Relaxed structures: Pt(001) on Ta2O5(111) (B-type pentoxide structure)

The metal film is strained to fit the substrate, and the learned potential PET-MAD placed it. DFT then relaxed the substrate's upper half and the film's two nearest planes, with the rest of the film rigid.

The substrate's slab alone (60 O and 24 Ta atoms), relaxed in r2SCAN+rVV10:
84
Lattice="6.3819 7.3254 0 -7.2874 7.3254 0 0 0 28.1622" pbc="T T F"
O -4.645 8.37 5.5
O 2.19 8.37 5.5
O -6.774 6.979 5.936
O 0.061 6.979 5.936
O -4.421 4.797 5.952
O 2.413 4.797 5.952
O 0.587 2.85 6.247
O 0.134 10.175 6.247
O -2.36 2.781 6.409
Ta -4.764 6.576 6.381
Ta 2.071 6.576 6.381
Ta -4.797 9.995 6.421
Ta 2.038 9.995 6.421
O -2.813 10.106 6.409
O -2.901 6.971 7.013
O 3.934 6.97 7.013
O -1.029 4.953 7.202
O -1.481 12.278 7.202
Ta -1.045 6.835 7.433
Ta 5.79 6.835 7.433
Ta -0.874 3.128 7.468
Ta -1.327 10.454 7.468
O -5.647 6.394 7.989
O 1.188 6.394 7.989
O -4.906 9.376 8.139
O 1.929 9.375 8.139
O -0.198 1.28 8.318
O -0.65 8.605 8.318
O 0.588 3.772 9.036
O 0.135 11.097 9.036
O -1.99 3.111 9.109
O -2.442 10.436 9.109
O -1.056 6.126 9.492
O -1.509 13.452 9.492
Ta 1.219 1.891 9.84
O -3.92 5.445 9.83
O 2.915 5.445 9.83
Ta 1.007 5.528 9.813
Ta 0.767 9.217 9.84
Ta 0.554 12.854 9.813
O -5.733 7.46 10.263
O 1.102 7.46 10.263
O -2.856 8.037 10.404
O 3.978 8.036 10.404
Ta -2.269 2.665 10.826
Ta -2.484 6.279 10.81
Ta 4.35 6.28 10.811
O -4.656 10.023 10.836
Ta -2.722 9.99 10.826
O 2.178 10.023 10.835
O -0.277 2.119 11.063
O -0.73 9.444 11.063
O 0.638 5.052 11.563
O 0.187 12.377 11.563
O -1.919 4.396 11.655
O -2.371 11.721 11.655
O -1.157 6.858 12.307
O 5.678 6.857 12.308
O -3.745 6.138 12.486
O 3.091 6.136 12.487
O -2.785 9.117 12.822
O 4.048 9.116 12.821
O -5.633 8.595 13.115
O 1.204 8.595 13.114
Ta -0.309 1.282 13.229
Ta -0.459 5.017 13.223
Ta -0.76 8.607 13.229
Ta -0.911 12.341 13.222
O -0.262 3.217 13.561
O -0.712 10.542 13.562
Ta -4.16 9.068 14.071
Ta 2.675 9.064 14.074
Ta -3.855 5.638 14.208
Ta 2.981 5.634 14.209
O 1.001 5.571 14.255
O 0.548 12.9 14.255
O -1.982 5.324 14.394
O -2.434 12.647 14.394
O 2.886 3.528 14.567
O 2.431 10.852 14.566
O -0.599 0.814 14.873
O -1.039 8.134 14.874
O -3.911 7.428 15.026
O 2.92 7.422 15.029

The substrate's slab alone (60 O and 24 Ta atoms), relaxed in r2SCAN+rVV10:
84
Lattice="6.3819 7.3254 0 -7.2874 7.3254 0 0 0 28.1622" pbc="T T F"
O -4.645 8.37 5.5
O 2.19 8.37 5.5
O -6.774 6.979 5.936
O 0.061 6.979 5.936
O -4.421 4.797 5.952
O 2.413 4.797 5.952
O 0.587 2.85 6.247
O 0.134 10.175 6.247
O -2.36 2.781 6.409
Ta -4.764 6.576 6.381
Ta 2.071 6.576 6.381
Ta -4.797 9.995 6.421
Ta 2.038 9.995 6.421
O -2.813 10.106 6.409
O -2.901 6.971 7.013
O 3.934 6.97 7.013
O -1.029 4.953 7.202
O -1.481 12.278 7.202
Ta -1.045 6.835 7.433
Ta 5.79 6.835 7.433
Ta -0.874 3.128 7.468
Ta -1.327 10.454 7.468
O -5.647 6.394 7.989
O 1.188 6.394 7.989
O -4.906 9.376 8.139
O 1.929 9.375 8.139
O -0.198 1.28 8.318
O -0.65 8.605 8.318
O 0.588 3.772 9.036
O 0.135 11.097 9.036
O -1.99 3.111 9.109
O -2.442 10.436 9.109
O -1.056 6.126 9.492
O -1.509 13.452 9.492
Ta 1.219 1.891 9.84
O -3.92 5.445 9.83
O 2.915 5.445 9.83
Ta 1.007 5.528 9.813
Ta 0.767 9.217 9.84
Ta 0.554 12.854 9.813
O -5.733 7.46 10.263
O 1.102 7.46 10.263
O -2.856 8.037 10.404
O 3.978 8.036 10.404
Ta -2.306 2.683 10.839
Ta -2.499 6.288 10.827
Ta 4.335 6.288 10.827
Ta -2.759 10.008 10.839
O -4.685 10.059 10.811
O 2.149 10.059 10.811
O -0.258 2.06 11.168
O -0.711 9.385 11.168
O -1.886 4.407 11.632
O 0.685 5.067 11.561
O -2.339 11.733 11.632
O 0.232 12.392 11.561
O -1.101 6.898 12.345
O 5.734 6.898 12.345
O -3.676 6.123 12.532
O 3.158 6.123 12.532
O -2.946 9.121 12.663
O 3.889 9.121 12.663
Ta -0.262 1.354 13.222
Ta -0.414 5.06 13.211
Ta -0.715 8.679 13.222
Ta -0.867 12.385 13.211
O -0.267 3.235 13.466
O -0.72 10.56 13.466
O -5.693 8.538 13.639
O 1.142 8.538 13.639
Ta -3.783 5.515 14.249
Ta 3.052 5.515 14.249
O 1.064 5.409 14.27
Ta -3.83 8.933 14.268
Ta 3.004 8.933 14.268
O 0.611 12.735 14.27
O -1.88 5.336 14.426
O -2.333 12.661 14.426
O -1.816 8.53 14.716
O 5.018 8.53 14.716
O -4.167 10.711 14.707
O 2.667 10.711 14.707
O -3.941 7.147 15.161
O 2.893 7.147 15.161

The strained film alone (52 Pt atoms), relaxed in r2SCAN+rVV10:
52
Lattice="6.3819 7.3254 0 -7.2874 7.3254 0 0 0 28.1622" pbc="T T F"
Pt -1.711 2.244 17.363
Pt 0.883 2.807 17.363
Pt -2.411 5.061 17.363
Pt 0.183 5.625 17.363
Pt 2.777 6.188 17.363
Pt 5.371 6.752 17.363
Pt -5.704 7.315 17.363
Pt -3.11 7.879 17.363
Pt -0.517 8.442 17.363
Pt 2.077 9.005 17.363
Pt -3.81 10.696 17.363
Pt -1.216 11.259 17.363
Pt 1.378 11.823 17.363
Pt -0.064 1.118 19.265
Pt -0.763 3.935 19.265
Pt 1.83 4.499 19.265
Pt -4.057 6.189 19.265
Pt -1.463 6.753 19.265
Pt 1.13 7.316 19.265
Pt 3.724 7.88 19.265
Pt -4.757 9.007 19.265
Pt -2.163 9.57 19.265
Pt 0.431 10.134 19.265
Pt 3.025 10.697 19.265
Pt -2.863 12.388 19.265
Pt -0.269 12.951 19.265
Pt -1.71 2.247 21.191
Pt 0.884 2.811 21.191
Pt -2.41 5.065 21.191
Pt 0.184 5.628 21.191
Pt 2.778 6.192 21.191
Pt 5.372 6.755 21.191
Pt -5.703 7.319 21.191
Pt -3.11 7.882 21.191
Pt -0.516 8.446 21.191
Pt 2.078 9.009 21.191
Pt -3.809 10.699 21.191
Pt -1.216 11.263 21.191
Pt 1.378 11.826 21.191
Pt -0.063 1.12 23.153
Pt -3.357 3.374 23.153
Pt -0.763 3.938 23.153
Pt 1.831 4.501 23.153
Pt -4.056 6.192 23.153
Pt -1.463 6.755 23.153
Pt 1.131 7.318 23.153
Pt 3.725 7.882 23.153
Pt -4.756 9.009 23.153
Pt -2.162 9.572 23.153
Pt 0.431 10.136 23.153
Pt -2.862 12.39 23.153
Pt -0.269 12.953 23.153
